Relaxed structures from a DFT study of an adlayer of SiH on Si-terminated Mo5Si3(110)

They can include metastable forms and reference structures, such as a clean host or a free molecule. Learned potentials proposed many of the starting structures, and made any amorphous part.

A slab (H12Mo30Si36), relaxed in rev-vdW-DF2 with the first 21 atoms held:
78
Lattice="10.0396 0 0 -0.743 10.012 0 0 0 25" pbc="T T F"
Si 9.141 0.834 6
Si 7.344 2.503 6
Si 5.547 4.172 6
Si 3.75 5.84 6
Si 1.953 7.509 6
Si 0.156 9.178 6
Mo 6.842 0.161 7.01
Mo 1.4 1.508 7.01
Mo 3.248 3.498 7.01
Mo 7.846 4.845 7.01
Mo -0.346 6.835 7.01
Mo 4.251 8.183 7.01
Si 4.121 0.834 7.129
Si 0.527 4.172 7.129
Si 6.973 7.509 7.129
Mo 8.93 2.409 8.058
Mo 5.758 2.597 8.058
Mo 5.335 5.746 8.058
Mo 2.164 5.935 8.058
Mo 1.741 9.083 8.058
Mo 8.61 9.272 8.058
Si 7.498 0.847 9.328
Mo 5.036 0.012 9.361
Si 0.775 0.821 9.411
Mo 3.215 1.647 9.422
Mo 1.413 3.339 9.442
Si 3.855 4.144 9.416
Si 7.235 4.179 9.429
Mo -0.366 4.997 9.427
Mo 7.86 6.67 9.417
Si 0.278 7.503 9.377
Si 3.642 7.54 9.439
Mo 6.096 8.342 9.408
Mo 5.265 5.774 10.737
Mo 2.17 5.927 10.734
Mo 8.894 2.395 10.768
Mo 5.757 2.621 10.762
Mo 1.764 9.031 10.759
Mo 8.633 9.233 10.771
Mo 6.868 0.146 11.643
Si 4.183 0.776 11.646
Si 6.985 7.476 11.721
Si 0.482 4.196 11.759
Mo -0.355 6.877 11.802
Mo 1.281 1.58 11.899
Mo 3.263 3.353 11.928
Mo 7.864 4.851 12.01
Mo 4.352 8.29 12.048
Si 5.566 4.29 12.761
Si 3.54 5.663 12.835
Si 9.013 0.702 12.871
Si 7.235 2.418 12.883
Si 1.893 7.403 12.895
Si 0.249 9.235 12.868
Si 2.882 1.295 13.807
Si 5.541 9.591 13.977
Si 8.795 3.861 14.133
Si 5 6.892 14.131
Si 3.015 9.145 14.127
Si 0.653 2.567 14.232
Si 9.223 6.787 14.31
Si 4.256 3.246 14.372
Si 7.061 5.903 14.389
Si 5.999 1.763 14.845
H -0.119 5.598 15.01
H 6.379 8.825 14.982
H 1.522 3.452 15.093
Si 9.467 0.806 15.207
Si -0.107 8.854 15.221
H 2.579 1.566 15.28
H 8.27 3.809 15.541
H 4.411 7.075 15.502
H 3.809 4.032 15.563
H 6.698 5.141 15.639
H 3.214 8.857 15.59
H 8.413 1.099 16.228
H 1.033 8.886 16.201
H 6.435 2.02 16.258

A slab (H13Mo30Si37), relaxed in rev-vdW-DF2 with the first 21 atoms held:
80
Lattice="10.0396 0 0 -0.743 10.012 0 0 0 25" pbc="T T F"
Si 9.141 0.834 6
Si 7.344 2.503 6
Si 5.547 4.172 6
Si 3.75 5.84 6
Si 1.953 7.509 6
Si 0.156 9.178 6
Mo 6.842 0.161 7.01
Mo 1.4 1.508 7.01
Mo 3.248 3.498 7.01
Mo 7.846 4.845 7.01
Mo -0.346 6.835 7.01
Mo 4.251 8.183 7.01
Si 4.121 0.834 7.129
Si 0.527 4.172 7.129
Si 6.973 7.509 7.129
Mo 8.93 2.409 8.058
Mo 5.758 2.597 8.058
Mo 5.335 5.746 8.058
Mo 2.164 5.935 8.058
Mo 1.741 9.083 8.058
Mo 8.61 9.272 8.058
Si 7.485 0.838 9.33
Mo 5.03 0.001 9.367
Si 0.776 0.831 9.402
Mo 3.214 1.649 9.422
Mo 1.415 3.341 9.442
Si 3.863 4.143 9.418
Si 7.23 4.193 9.427
Mo 9.665 4.997 9.439
Mo 7.856 6.676 9.427
Si 0.282 7.503 9.386
Si 3.639 7.531 9.448
Mo 6.08 8.335 9.389
Mo 5.785 2.602 10.741
Mo 2.162 5.907 10.743
Mo 8.634 9.25 10.747
Mo 8.873 2.394 10.753
Mo 5.265 5.768 10.764
Mo 1.766 9.049 10.772
Si 4.208 0.781 11.642
Mo 6.882 0.127 11.676
Si 6.951 7.528 11.694
Si 0.493 4.179 11.768
Mo -0.347 6.852 11.827
Mo 1.257 1.579 11.893
Mo 3.257 3.321 11.943
Mo 7.872 4.884 12.001
Mo 4.36 8.297 12.133
Si 5.544 4.195 12.698
Si 3.523 5.624 12.793
Si 1.971 7.464 12.813
Si 0.232 9.251 12.818
Si 9.021 0.683 12.874
Si 7.259 2.406 12.899
Si 2.86 1.319 13.765
Si 8.267 6.939 13.893
Si 8.881 3.818 14.01
Si 5.532 9.657 14.036
Si 3.102 9.264 14.147
Si 4.766 6.862 14.245
Si 0.64 2.471 14.268
H 7.839 8.319 14.309
Si 4.195 3.237 14.379
Si 6.596 5.485 14.465
Si 0.481 6.79 14.529
Si 5.997 1.841 14.864
H 1.476 3.393 15.127
Si 9.472 0.687 15.218
H 6.153 8.88 15.17
H 2.633 1.628 15.253
H 0.876 5.545 15.272
Si 0.268 9.012 15.256
H 8.613 4.289 15.42
H 3.774 4.079 15.543
H 4.091 7.024 15.576
H 3.328 8.987 15.609
H 6.577 4.747 15.762
H 1.34 9.369 16.245
H 8.462 0.929 16.299
H 6.496 2.121 16.253

A slab (H13Mo30Si37), relaxed in rev-vdW-DF2 with the first 21 atoms held:
80
Lattice="10.0396 0 0 -0.743 10.012 0 0 0 25" pbc="T T F"
Si 9.141 0.834 6
Si 7.344 2.503 6
Si 5.547 4.172 6
Si 3.75 5.84 6
Si 1.953 7.509 6
Si 0.156 9.178 6
Mo 6.842 0.161 7.01
Mo 1.4 1.508 7.01
Mo 3.248 3.498 7.01
Mo 7.846 4.845 7.01
Mo -0.346 6.835 7.01
Mo 4.251 8.183 7.01
Si 4.121 0.834 7.129
Si 0.527 4.172 7.129
Si 6.973 7.509 7.129
Mo 8.93 2.409 8.058
Mo 5.758 2.597 8.058
Mo 5.335 5.746 8.058
Mo 2.164 5.935 8.058
Mo 1.741 9.083 8.058
Mo 8.61 9.272 8.058
Si 7.443 0.836 9.334
Si 0.781 0.844 9.4
Mo 3.228 1.652 9.431
Si 3.887 4.145 9.436
Si 7.199 4.199 9.394
Mo 9.661 4.982 9.435
Mo 7.849 6.67 9.446
Si 0.278 7.476 9.394
Mo 6.07 8.319 9.402
Mo 4.278 10.009 9.392
Mo 1.435 3.349 9.452
Si 3.646 7.518 9.463
Mo 8.892 2.367 10.709
Mo 2.169 5.91 10.748
Mo 1.729 9.065 10.718
Mo 8.595 9.232 10.719
Mo 5.793 2.634 10.761
Mo 5.265 5.776 10.826
Mo 6.897 0.142 11.701
Si 4.216 0.812 11.666
Si 0.567 4.147 11.765
Mo 7.978 4.743 11.821
Si 6.861 7.535 11.754
Mo 1.212 1.583 11.918
Mo -0.414 6.838 11.859
Mo 3.405 3.328 12.037
Mo 4.143 8.406 12.324
Si 1.862 7.431 12.742
Si 0.147 9.205 12.662
Si 5.67 4.315 12.832
Si 3.551 5.669 12.807
Si 9.044 0.64 12.879
Si 7.245 2.38 12.881
Si 2.846 1.444 13.733
Si 8.106 6.902 13.915
Si 8.772 3.782 14.009
Si 5.51 9.727 14.062
Si 0.532 2.39 14.343
Si 4.468 6.993 14.429
Si 2.91 9.396 14.433
Si 4.181 3.25 14.509
Si 0.379 6.676 14.477
H 7.919 8.305 14.484
Si 6.323 5.651 14.773
Si 6.066 1.911 14.921
Si 9.818 0.281 15.148
H 0.801 5.363 15.082
H 3.035 2.084 15.215
H 6.11 8.943 15.203
H 1.363 3.259 15.266
H 8.192 4.156 15.355
Si 0.828 8.743 15.489
H 3.757 4.213 15.579
H 3.583 7.109 15.648
H 3.669 9.607 15.74
H 6.341 5.142 16.185
H 8.8 0.184 16.258
H 6.705 2.147 16.261
H 1.111 8.631 16.971

A slab (H13Mo30Si37), relaxed in rev-vdW-DF2 with the first 21 atoms held:
80
Lattice="10.0396 0 0 -0.743 10.012 0 0 0 25" pbc="T T F"
Si 9.141 0.834 6
Si 7.344 2.503 6
Si 5.547 4.172 6
Si 3.75 5.84 6
Si 1.953 7.509 6
Si 0.156 9.178 6
Mo 6.842 0.161 7.01
Mo 1.4 1.508 7.01
Mo 3.248 3.498 7.01
Mo 7.846 4.845 7.01
Mo -0.346 6.835 7.01
Mo 4.251 8.183 7.01
Si 4.121 0.834 7.129
Si 0.527 4.172 7.129
Si 6.973 7.509 7.129
Mo 8.93 2.409 8.058
Mo 5.758 2.597 8.058
Mo 5.335 5.746 8.058
Mo 2.164 5.935 8.058
Mo 1.741 9.083 8.058
Mo 8.61 9.272 8.058
Si 7.464 0.854 9.341
Mo 5.005 0 9.406
Si 0.784 0.846 9.412
Mo 3.222 1.657 9.422
Mo 1.422 3.339 9.433
Si 3.869 4.152 9.405
Si 7.224 4.184 9.422
Mo 9.668 4.988 9.45
Mo 7.852 6.668 9.428
Si 0.262 7.496 9.385
Mo 6.072 8.341 9.395
Si 3.65 7.518 9.453
Mo 5.782 2.576 10.739
Mo 1.759 9.042 10.726
Mo 8.61 9.268 10.716
Mo 8.911 2.388 10.758
Mo 5.264 5.756 10.765
Mo 2.136 5.917 10.755
Mo 6.832 0.107 11.694
Si 4.13 0.807 11.724
Si 6.933 7.529 11.689
Si 0.542 4.139 11.781
Mo -0.385 6.844 11.839
Mo 3.262 3.372 11.891
Mo 1.382 1.51 11.968
Mo 7.845 4.893 11.952
Mo 4.378 8.24 12.161
Si 5.52 4.149 12.714
Si 0.111 9.151 12.662
Si 9.014 0.679 12.849
Si 3.517 5.621 12.812
Si 1.945 7.503 12.819
Si 7.307 2.456 12.893
Si 9.061 3.983 13.89
Si 8.289 6.959 13.936
Si 5.478 9.721 14.098
Si 2.281 0.588 14.166
Si 0.64 2.459 14.282
Si 3.886 2.966 14.306
Si 4.821 6.771 14.277
H 7.745 8.317 14.28
Si 3.206 9.071 14.282
Si 6.657 5.399 14.412
Si 0.514 7.056 14.676
Si 5.937 1.944 14.779
H 3.041 1.708 15.117
Si 9.335 0.718 15.2
H 1.496 3.257 15.236
H 9.038 4.693 15.227
H 6.134 8.928 15.201
H 3.745 3.962 15.431
H 1.017 5.92 15.529
Si 0.261 9.234 15.64
H 6.791 4.589 15.66
H 4.24 6.872 15.653
H 3.131 8.582 15.701
H 8.177 0.976 16.11
H 6.355 2.25 16.192
H 0.776 9.293 17.056

A slab (H13Mo30Si37), relaxed in rev-vdW-DF2 with the first 21 atoms held:
80
Lattice="10.0396 0 0 -0.743 10.012 0 0 0 25" pbc="T T F"
Si 9.141 0.834 6
Si 7.344 2.503 6
Si 5.547 4.172 6
Si 3.75 5.84 6
Si 1.953 7.509 6
Si 0.156 9.178 6
Mo 6.842 0.161 7.01
Mo 1.4 1.508 7.01
Mo 3.248 3.498 7.01
Mo 7.846 4.845 7.01
Mo -0.346 6.835 7.01
Mo 4.251 8.183 7.01
Si 4.121 0.834 7.129
Si 0.527 4.172 7.129
Si 6.973 7.509 7.129
Mo 8.93 2.409 8.058
Mo 5.758 2.597 8.058
Mo 5.335 5.746 8.058
Mo 2.164 5.935 8.058
Mo 1.741 9.083 8.058
Mo 8.61 9.272 8.058
Si 7.484 0.836 9.306
Mo 5.032 0.005 9.363
Si 0.791 0.832 9.412
Mo 3.225 1.655 9.432
Si 3.855 4.172 9.432
Si 7.205 4.189 9.382
Mo 9.664 4.995 9.442
Mo 7.855 6.672 9.434
Si 0.283 7.491 9.409
Mo 6.082 8.329 9.401
Mo 1.422 3.351 9.455
Si 3.643 7.53 9.454
Mo 8.883 2.376 10.731
Mo 5.764 2.623 10.736
Mo 5.277 5.761 10.816
Mo 2.166 5.95 10.761
Mo 1.747 9.085 10.768
Mo 8.641 9.245 10.754
Mo 6.912 0.145 11.622
Si 4.23 0.78 11.658
Si 6.952 7.508 11.732
Si 0.523 4.203 11.773
Mo 7.926 4.747 11.849
Mo 1.193 1.643 11.909
Mo -0.408 6.871 11.902
Mo 3.373 3.311 11.992
Mo 4.342 8.323 12.174
Si 7.2 2.381 12.825
Si 5.65 4.317 12.837
Si 3.513 5.62 12.803
Si 1.989 7.542 12.775
Si 0.24 9.301 12.832
Si 9.003 0.709 12.884
Si 2.795 1.384 13.735
Si 8.247 6.282 13.9
Si 5.732 9.558 13.961
Si 3.23 9.436 14.144
Si 8.627 3.85 14.15
Si 0.534 2.595 14.27
Si 4.251 3.201 14.402
Si 4.439 6.947 14.385
Si 0.571 6.914 14.468
Si 6.01 1.709 14.827
Si 6.236 5.66 14.907
H 9.059 5.298 14.957
H 6.522 8.802 15.002
H 1.419 3.478 15.118
Si 9.448 0.736 15.227
H 2.698 1.776 15.225
H 7.657 3.744 15.315
H 1.071 5.74 15.261
Si 0.247 9.061 15.261
H 3.819 4.021 15.582
H 3.516 7.096 15.56
H 3.418 9.277 15.631
H 6.47 1.923 16.242
H 1.337 9.463 16.214
H 8.469 0.934 16.345
H 6.227 5.267 16.357

A slab (H15Mo30Si39), relaxed in rev-vdW-DF2 with the first 21 atoms held:
84
Lattice="10.0396 0 0 -0.743 10.012 0 0 0 25" pbc="T T F"
Si 9.141 0.834 6
Si 7.344 2.503 6
Si 5.547 4.172 6
Si 3.75 5.84 6
Si 1.953 7.509 6
Si 0.156 9.178 6
Mo 6.842 0.161 7.01
Mo 1.4 1.508 7.01
Mo 3.248 3.498 7.01
Mo 7.846 4.845 7.01
Mo -0.346 6.835 7.01
Mo 4.251 8.183 7.01
Si 4.121 0.834 7.129
Si 0.527 4.172 7.129
Si 6.973 7.509 7.129
Mo 8.93 2.409 8.058
Mo 5.758 2.597 8.058
Mo 5.335 5.746 8.058
Mo 2.164 5.935 8.058
Mo 1.741 9.083 8.058
Mo 8.61 9.272 8.058
Si 0.742 0.835 9.361
Si 7.467 0.793 9.442
Mo 3.215 1.633 9.437
Mo 1.407 3.311 9.393
Si 3.831 4.135 9.411
Mo -0.367 5.007 9.366
Mo 7.872 6.692 9.4
Si 0.271 7.511 9.411
Si 3.632 7.504 9.392
Mo 6.072 8.33 9.432
Si 7.243 4.212 9.49
Mo 4.253 10.006 9.454
Mo 5.733 2.58 10.664
Mo 5.282 5.666 10.728
Mo 2.194 5.948 10.735
Mo 8.839 2.424 10.782
Mo 1.727 9.05 10.774
Mo 8.615 9.35 10.778
Si 0.504 4.185 11.598
Mo 1.308 1.375 11.742
Si 7.034 7.498 11.663
Si 4.08 0.82 11.775
Mo -0.304 6.768 11.888
Mo 4.24 8.17 11.858
Mo 3.124 3.385 12.034
Mo 6.855 0.175 12.089
Si 7.27 2.636 12.72
Si 5.364 4.107 12.656
Si 1.959 7.519 12.791
Si 0.184 9.12 12.948
Si 3.29 5.62 13.105
Si 9.307 1.244 13.196
Mo 7.48 5.234 13.163
Si 5.431 6.539 13.311
Si 1.29 2.927 13.769
Si -0.001 5.177 13.808
Si 8.469 7.313 14.065
Si 4.56 9.195 14.07
Si 7.132 9.197 14.183
Si 5.899 1.406 14.352
Si 4.014 2.804 14.471
Si 8.692 3.379 14.473
H 5.796 8.681 15.092
H 0.471 5.471 15.208
H 3.234 1.788 15.268
H 1.358 2.704 15.263
Si 0.68 9.242 15.301
H 2.497 0.28 15.409
H 9.096 7.254 15.434
H 4.004 7.463 15.421
Si 9.391 0.323 15.511
Si 3.078 6.248 15.451
H 6.751 1.39 15.601
Si 6.683 5.446 15.64
H 8.661 3.223 15.956
Si 4.528 4.483 16.066
H 6.484 6.864 16.13
H 9.07 1.238 16.652
H 7.598 4.911 16.714
Si 1.429 7.448 16.679
H 0.323 6.679 17.326
H 4.333 3.927 17.449
H 2.259 8.089 17.759

A slab (H15Mo30Si39), relaxed in rev-vdW-DF2 with the first 21 atoms held:
84
Lattice="10.0396 0 0 -0.743 10.012 0 0 0 25" pbc="T T F"
Si 9.141 0.834 6
Si 7.344 2.503 6
Si 5.547 4.172 6
Si 3.75 5.84 6
Si 1.953 7.509 6
Si 0.156 9.178 6
Mo 6.842 0.161 7.01
Mo 1.4 1.508 7.01
Mo 3.248 3.498 7.01
Mo 7.846 4.845 7.01
Mo -0.346 6.835 7.01
Mo 4.251 8.183 7.01
Si 4.121 0.834 7.129
Si 0.527 4.172 7.129
Si 6.973 7.509 7.129
Mo 8.93 2.409 8.058
Mo 5.758 2.597 8.058
Mo 5.335 5.746 8.058
Mo 2.164 5.935 8.058
Mo 1.741 9.083 8.058
Mo 8.61 9.272 8.058
Si 0.762 0.811 9.324
Si 3.678 7.548 9.341
Mo 3.201 1.67 9.387
Mo 1.388 3.343 9.353
Si 3.812 4.154 9.39
Si 7.252 4.209 9.406
Mo -0.353 5.047 9.38
Mo 7.891 6.702 9.435
Si 7.466 0.778 9.454
Si 0.27 7.556 9.499
Mo 6.115 8.341 9.477
Mo 5.022 0.039 9.555
Mo 8.845 2.366 10.721
Mo 5.759 2.63 10.697
Mo 5.295 5.589 10.715
Mo 2.217 6.091 10.665
Mo 1.851 9.136 10.783
Mo 8.713 9.306 10.809
Mo 1.303 1.587 11.634
Si 0.406 4.187 11.563
Si 6.984 7.24 11.703
Si 3.922 1.215 11.771
Mo 4.38 8.018 11.768
Mo 3.036 3.636 11.974
Mo 7.971 4.813 12.078
Mo -0.246 6.918 12.209
Mo 6.972 0.215 12.277
Si 7.307 2.531 12.703
Si 5.482 4.064 12.743
Si 0.509 9.48 12.928
Si 9.34 1.076 12.995
Si 4.016 5.969 13.002
Si 2.239 7.768 13.062
Si 1.612 5.425 13.181
Si 8.148 8.613 13.304
Si 3.958 9.847 13.388
Si 5.81 8.182 13.739
Si 1.312 2.8 13.783
Si 9.267 4.026 14.234
Si 6.901 5.085 14.344
Si 3.859 3.403 14.379
H 1.658 5.143 14.664
Si 7.006 1.001 14.833
H 8.073 8.718 14.826
H 3.45 9.864 14.791
Si -0.112 7.11 14.933
H 6.762 6.423 15.008
H 4.243 2.15 15.111
H 1.763 2.332 15.163
H 5.522 8.206 15.217
H -0.274 5.053 15.258
Si 0.345 9.465 15.288
Si 9.303 0.879 15.431
Si 3.865 5.524 15.378
Si 2.163 7.128 15.54
Si 7.495 3.22 15.598
H 5.993 0.574 15.863
H 2.27 0.065 15.988
H 8.856 6.855 15.964
H 4.986 5.735 16.362
H 9.624 1.94 16.459
H 2.519 8.104 16.634
H 7.562 3.307 17.098

A slab (H15Mo30Si39), relaxed in rev-vdW-DF2 with the first 21 atoms held:
84
Lattice="10.0396 0 0 -0.743 10.012 0 0 0 25" pbc="T T F"
Si 9.141 0.834 6
Si 7.344 2.503 6
Si 5.547 4.172 6
Si 3.75 5.84 6
Si 1.953 7.509 6
Si 0.156 9.178 6
Mo 6.842 0.161 7.01
Mo 1.4 1.508 7.01
Mo 3.248 3.498 7.01
Mo 7.846 4.845 7.01
Mo -0.346 6.835 7.01
Mo 4.251 8.183 7.01
Si 4.121 0.834 7.129
Si 0.527 4.172 7.129
Si 6.973 7.509 7.129
Mo 8.93 2.409 8.058
Mo 5.758 2.597 8.058
Mo 5.335 5.746 8.058
Mo 2.164 5.935 8.058
Mo 1.741 9.083 8.058
Mo 8.61 9.272 8.058
Mo 5.006 0.013 9.409
Si 7.447 0.83 9.41
Si 0.777 0.854 9.411
Mo 3.214 1.677 9.388
Mo 1.411 3.35 9.409
Si 3.853 4.168 9.41
Si 7.223 4.192 9.41
Mo 9.66 5.014 9.388
Mo 7.857 6.687 9.409
Si 0.259 7.506 9.411
Si 3.628 7.53 9.411
Mo 6.066 8.351 9.388
Mo 8.903 2.362 10.751
Mo 5.803 2.627 10.751
Mo 5.308 5.699 10.751
Mo 2.208 5.964 10.752
Mo 1.715 9.037 10.752
Mo 8.653 9.302 10.752
Si 4.091 0.863 11.616
Si 0.497 4.199 11.616
Si 6.941 7.535 11.616
Mo 6.881 0.138 11.915
Mo 1.427 1.468 11.916
Mo 3.288 3.474 11.917
Mo 7.874 4.807 11.916
Mo -0.306 6.812 11.917
Mo 4.28 8.143 11.917
Si 9.183 1.092 12.97
Si 7.096 2.446 12.966
Si 5.587 4.427 12.966
Si 3.498 5.782 12.969
Si 1.994 7.765 12.969
Si -0.1 9.118 12.973
Si 1.482 3.288 13.785
Si 7.927 6.625 13.785
Si 4.337 9.963 13.784
Si 2.581 0.408 13.921
Si 4.436 2.408 13.925
Si 9.028 3.749 13.923
Si 0.842 5.748 13.925
Si 5.433 7.084 13.924
Si 7.288 9.084 13.92
H 1.788 3.004 15.22
H 8.234 6.343 15.221
H 4.644 9.684 15.22
H 2.24 0.883 15.33
H 3.938 2.714 15.333
H 8.693 4.229 15.332
H 0.352 6.066 15.334
H 5.098 7.567 15.331
H 6.802 9.398 15.332
Si 9.141 1.343 15.456
Si 6.842 2.473 15.452
Si 5.548 4.685 15.452
Si 3.249 5.808 15.454
Si 1.957 8.02 15.456
Si -0.339 9.147 15.458
H 5.938 1.478 16.143
H 0.029 2.32 16.139
H 2.344 4.811 16.139
H 6.475 5.657 16.143
H 8.794 8.146 16.135
H 2.889 8.994 16.139

A slab (H18Mo30Si42), relaxed in rev-vdW-DF2 with the first 21 atoms held:
90
Lattice="10.0396 0 0 -0.743 10.012 0 0 0 25" pbc="T T F"
Si 9.141 0.834 6
Si 7.344 2.503 6
Si 5.547 4.172 6
Si 3.75 5.84 6
Si 1.953 7.509 6
Si 0.156 9.178 6
Mo 6.842 0.161 7.01
Mo 1.4 1.508 7.01
Mo 3.248 3.498 7.01
Mo 7.846 4.845 7.01
Mo -0.346 6.835 7.01
Mo 4.251 8.183 7.01
Si 4.121 0.834 7.129
Si 0.527 4.172 7.129
Si 6.973 7.509 7.129
Mo 8.93 2.409 8.058
Mo 5.758 2.597 8.058
Mo 5.335 5.746 8.058
Mo 2.164 5.935 8.058
Mo 1.741 9.083 8.058
Mo 8.61 9.272 8.058
Mo 5.02 0.023 9.423
Si 0.82 0.858 9.391
Mo 3.243 1.695 9.417
Mo 1.426 3.361 9.423
Si 7.265 4.195 9.391
Mo -0.351 5.032 9.417
Mo 7.871 6.698 9.422
Si 3.671 7.533 9.391
Mo 6.094 8.369 9.417
Si 7.423 0.833 9.455
Si 3.829 4.17 9.455
Si 0.235 7.507 9.455
Mo 8.915 2.312 10.718
Mo 5.807 2.696 10.728
Mo 5.322 5.649 10.718
Mo 2.213 6.033 10.727
Mo 1.727 8.986 10.718
Mo 8.658 9.371 10.728
Si 4.043 0.803 11.617
Si 0.449 4.141 11.617
Si 6.894 7.478 11.617
Mo 1.505 1.475 11.944
Mo 7.95 4.813 11.944
Mo 4.356 8.15 11.945
Mo 6.699 0.286 12.341
Mo 3.104 3.623 12.342
Mo -0.49 6.961 12.34
Si 7.406 2.592 12.771
Si 3.811 5.929 12.771
Si 0.217 9.267 12.771
Si 9.339 1.102 13.022
Si 5.745 4.44 13.022
Si 2.151 7.776 13.021
Si 5.057 2.155 13.295
Si 1.462 5.492 13.296
Si 7.908 8.829 13.295
Si 1 2.892 13.886
Si 7.446 6.229 13.886
Si 3.852 9.567 13.885
Si 2.533 0.718 14.261
Si 8.977 4.052 14.262
Si 5.383 7.391 14.261
H 5 2.007 14.793
H 1.404 5.344 14.793
H 7.851 8.681 14.793
Si 7.019 0.675 14.994
Si 3.425 4.014 14.995
Si -0.169 7.352 14.994
H 3.123 1.739 15.232
H 9.565 5.074 15.233
H 5.973 8.413 15.232
H 1.238 2.58 15.332
H 7.684 5.919 15.332
H 4.09 9.258 15.332
Si 9.277 0.835 15.444
Si 5.683 4.174 15.444
Si 2.089 7.511 15.444
Si 7.526 2.887 15.753
Si 3.933 6.226 15.752
Si 0.34 9.563 15.752
H 6.205 0.319 16.212
H 2.612 3.657 16.212
H 9.057 6.995 16.211
H 9.565 1.943 16.434
H 5.972 5.282 16.434
H 2.378 8.619 16.434
H 7.8 2.996 17.228
H 4.207 6.336 17.227
H 0.615 9.674 17.227

A slab (H18Mo30Si42), relaxed in rev-vdW-DF2 with the first 21 atoms held:
90
Lattice="10.0396 0 0 -0.743 10.012 0 0 0 25" pbc="T T F"
Si 9.141 0.834 6
Si 7.344 2.503 6
Si 5.547 4.172 6
Si 3.75 5.84 6
Si 1.953 7.509 6
Si 0.156 9.178 6
Mo 6.842 0.161 7.01
Mo 1.4 1.508 7.01
Mo 3.248 3.498 7.01
Mo 7.846 4.845 7.01
Mo -0.346 6.835 7.01
Mo 4.251 8.183 7.01
Si 4.121 0.834 7.129
Si 0.527 4.172 7.129
Si 6.973 7.509 7.129
Mo 8.93 2.409 8.058
Mo 5.758 2.597 8.058
Mo 5.335 5.746 8.058
Mo 2.164 5.935 8.058
Mo 1.741 9.083 8.058
Mo 8.61 9.272 8.058
Mo 5.045 0.038 9.44
Si 7.486 0.829 9.419
Si 0.779 0.852 9.421
Mo 3.249 1.666 9.446
Mo 1.446 3.348 9.438
Si 3.872 4.175 9.403
Si 7.248 4.169 9.434
Mo -0.371 5.003 9.379
Mo 7.865 6.676 9.392
Si 3.648 7.513 9.372
Mo 6.086 8.356 9.389
Si 0.248 7.472 9.504
Mo 5.359 5.731 10.728
Mo 1.76 9.092 10.652
Mo 8.938 2.362 10.751
Mo 5.775 2.659 10.819
Mo 2.234 5.914 10.762
Mo 8.638 9.283 10.817
Si 0.463 4.222 11.627
Si 6.825 7.56 11.626
Si 4.176 0.842 11.765
Mo 6.829 0.221 11.935
Mo 3.412 3.514 11.922
Mo 4.158 8.235 11.861
Mo 1.525 1.557 11.957
Mo 7.894 4.981 11.97
Si 0.29 9.216 12.647
Si 1.758 7.399 12.67
Si 7.474 2.616 12.774
Si 3.918 5.965 12.754
Si 9.249 0.864 12.866
Si 8.795 7.41 12.932
Si 5.66 4.319 12.974
Mo 0.349 5.618 13.697
Si 0.875 3.1 13.775
Si 5.58 8.622 13.83
Si 3.199 2.264 14.06
H 8.063 8.073 14.096
Si 3.186 8.598 14.247
Si 2.623 4.97 14.282
Si 2.242 0.181 14.421
Si 6.823 0.946 14.442
Si 8.051 5.455 14.409
H 6.104 7.599 14.775
H 4.636 9.288 14.983
H 1.995 2.77 15.087
Si 9.009 0.398 15.207
H 5.535 1.242 15.163
Si 5.576 4.109 15.376
Si 9.707 4.021 15.513
H 7.363 6.271 15.466
H 4.599 2.962 15.643
Si 7.601 2.999 15.622
H 3.244 4.736 15.637
Si 0.642 6.905 15.886
Si 0.024 9.19 16.028
H 9.435 1.564 16.065
Si 2.808 7.735 16.405
H 0.249 3.945 16.894
H 2.576 9.105 17.024
H 7.581 2.575 17.078
H 0.027 6.429 17.185
H 5.694 8.369 17.315
H 0.189 9.716 17.428
Si 5.669 5.202 17.455
Si 4.71 7.3 17.7
H 7.114 5.24 17.862
H 4.957 4.245 18.366
H 4.339 7.528 19.134

A slab (H18Mo30Si42), relaxed in rev-vdW-DF2 with the first 21 atoms held:
90
Lattice="10.0396 0 0 -0.743 10.012 0 0 0 25" pbc="T T F"
Si 9.141 0.834 6
Si 7.344 2.503 6
Si 5.547 4.172 6
Si 3.75 5.84 6
Si 1.953 7.509 6
Si 0.156 9.178 6
Mo 6.842 0.161 7.01
Mo 1.4 1.508 7.01
Mo 3.248 3.498 7.01
Mo 7.846 4.845 7.01
Mo -0.346 6.835 7.01
Mo 4.251 8.183 7.01
Si 4.121 0.834 7.129
Si 0.527 4.172 7.129
Si 6.973 7.509 7.129
Mo 8.93 2.409 8.058
Mo 5.758 2.597 8.058
Mo 5.335 5.746 8.058
Mo 2.164 5.935 8.058
Mo 1.741 9.083 8.058
Mo 8.61 9.272 8.058
Si 7.41 0.901 9.28
Mo 4.997 0.009 9.438
Si 0.78 0.855 9.406
Mo 3.235 1.678 9.444
Mo 1.425 3.353 9.427
Si 7.225 4.124 9.407
Si 3.894 4.159 9.449
Mo 9.668 4.97 9.442
Si 0.281 7.433 9.408
Si 3.666 7.525 9.364
Mo 7.868 6.656 9.47
Mo 6.101 8.326 9.519
Mo 8.905 2.274 10.735
Mo 2.283 5.994 10.674
Mo 1.683 9.073 10.675
Mo 8.648 9.148 10.657
Mo 5.731 2.615 10.807
Mo 5.384 5.78 10.782
Si 7.186 0.047 11.47
Si 0.452 4.093 11.705
Si 3.876 0.921 11.765
Mo 7.827 4.752 11.846
Mo 4.261 8.32 11.787
Mo 1.269 1.437 11.944
Mo 3.122 3.607 11.986
Mo -0.153 6.731 12.036
Si 7.183 7.316 11.973
Si 7.367 2.349 12.74
Si 2.026 7.734 12.759
Si 3.974 6.091 12.902
Si -0.281 9.148 12.87
Si 5.573 4.327 12.966
Mo 5.783 0.579 13.337
Si 1.757 5.345 13.354
Si 9.557 2.124 13.661
Si 6.649 8.801 13.852
Si 2.12 2.539 14.033
H 8.223 9.243 13.957
Si 4.477 2.481 14.107
Si 8.504 4.189 14.208
Si 3.354 9.086 14.238
Si 2.028 0.201 14.373
Si 9.459 6.682 14.511
H 1.675 5.346 14.849
H 9.582 5.137 15.085
H 8.07 6.868 15.052
H 6.513 8.122 15.181
H 1.484 3.126 15.251
Si 5.322 5.158 15.356
H 3.516 7.95 15.43
H 4.262 3.006 15.512
H 5.905 6.53 15.511
Si 6.683 1.271 15.648
Si 9.05 1.212 15.82
Si 7.033 3.639 15.975
Si 0.525 7.565 16.443
Si 0.05 9.853 16.372
H 9.493 2.366 16.694
H 2.355 4.58 16.698
H 6.106 0.749 16.941
Si 2.813 7.937 16.976
Si 3.781 4.774 17.122
H 2.953 9.425 17.149
H 7.637 3.985 17.309
H 1.529 0.549 17.476
H -0.114 6.865 17.61
H 4.218 3.47 17.729
H 5.308 7.135 18.395
Si 3.881 6.632 18.524
